Relaxed structures: Cu(111) on Ti2N(111) (anti-rutile structure)

The metal film is strained to fit the substrate, and the learned potential PET-MAD placed it. DFT then relaxed the substrate's upper half and the film's two nearest planes, with the rest of the film rigid.

The substrate's slab alone (16 N and 32 Ti atoms), relaxed in r2SCAN+rVV10:
48
Lattice="-4.199 5.5568 0 -7.3538 -5.5568 0 0 0 26.4729" pbc="T T F"
N -6.029 -4.554 5.5
N -4.451 1.003 5.5
Ti -8.602 2.21 5.558
Ti -2.825 2.21 5.558
Ti -7.257 -2.943 5.78
Ti -9.037 -0.633 5.756
Ti -3.261 -0.633 5.756
Ti -5.68 2.614 5.78
Ti -6.088 -0.209 5.913
Ti -0.312 -0.209 5.913
N -8.931 -2.378 6.795
N -3.154 -2.378 6.795
Ti -5.968 -4.508 7.737
Ti -4.391 1.049 7.737
Ti -4.805 -1.84 7.915
N -6.059 -0.206 7.95
N -0.282 -0.206 7.95
Ti -7.281 1.461 7.94
Ti -1.505 1.461 7.94
Ti -3.228 3.717 7.915
Ti -7.709 -1.424 8.15
Ti -1.933 -1.424 8.15
N -4.732 -3.576 9.091
N -3.155 1.981 9.091
Ti -5.932 -0.208 10.008
Ti -4.355 5.349 10.008
Ti -6.436 -3.069 10.158
N -7.612 -1.383 10.23
N -1.836 -1.383 10.23
Ti -4.859 2.487 10.158
Ti -8.819 0.312 10.333
Ti -3.042 0.312 10.333
Ti -9.333 -2.542 10.402
Ti -3.557 -2.542 10.402
N -6.438 -4.685 11.377
N -4.86 0.872 11.377
Ti -8.252 -4.269 12.313
Ti -7.542 -1.461 12.278
Ti -6.674 1.288 12.313
Ti -5.964 4.096 12.278
Ti -10.24 -0.776 12.496
Ti -4.463 -0.776 12.496
Ti -5.19 -3.609 12.594
N -9.253 -2.527 12.611
N -3.477 -2.527 12.611
Ti -3.613 1.948 12.594
N -8.409 0.239 12.673
N -2.633 0.239 12.673

The strained film alone (44 Cu atoms), relaxed in r2SCAN+rVV10:
44
Lattice="-4.199 5.5568 0 -7.3538 -5.5568 0 0 0 26.4729" pbc="T T F"
Cu -6.557 -4.885 14.871
Cu -8.753 -3.369 14.871
Cu -6.365 -2.359 14.871
Cu -3.978 -1.348 14.871
Cu -8.561 -0.843 14.871
Cu -1.591 -0.338 14.871
Cu -6.173 0.167 14.871
Cu -3.786 1.177 14.871
Cu -8.369 1.683 14.871
Cu -5.982 2.693 14.871
Cu -3.594 3.703 14.871
Cu -7.273 -3.568 16.86
Cu -4.886 -2.558 16.86
Cu -9.469 -2.053 16.86
Cu -2.499 -1.548 16.86
Cu -7.082 -1.043 16.86
Cu -4.694 -0.032 16.86
Cu -9.277 0.473 16.86
Cu -2.307 0.978 16.86
Cu -6.89 1.483 16.86
Cu -4.502 2.494 16.86
Cu -4.311 5.019 16.86
Cu -5.789 -3.764 18.868
Cu -7.985 -2.249 18.868
Cu -5.597 -1.238 18.868
Cu -10.18 -0.733 18.868
Cu -3.21 -0.228 18.868
Cu -7.793 0.277 18.868
Cu -0.823 0.782 18.868
Cu -5.405 1.288 18.868
Cu -3.018 2.298 18.868
Cu -7.601 2.803 18.868
Cu -5.214 3.813 18.868
Cu -6.649 -4.943 20.923
Cu -8.844 -3.427 20.923
Cu -6.457 -2.417 20.923
Cu -4.07 -1.407 20.923
Cu -8.652 -0.901 20.923
Cu -1.683 -0.396 20.923
Cu -6.265 0.109 20.923
Cu -3.878 1.119 20.923
Cu -8.461 1.624 20.923
Cu -6.073 2.635 20.923
Cu -3.686 3.645 20.923
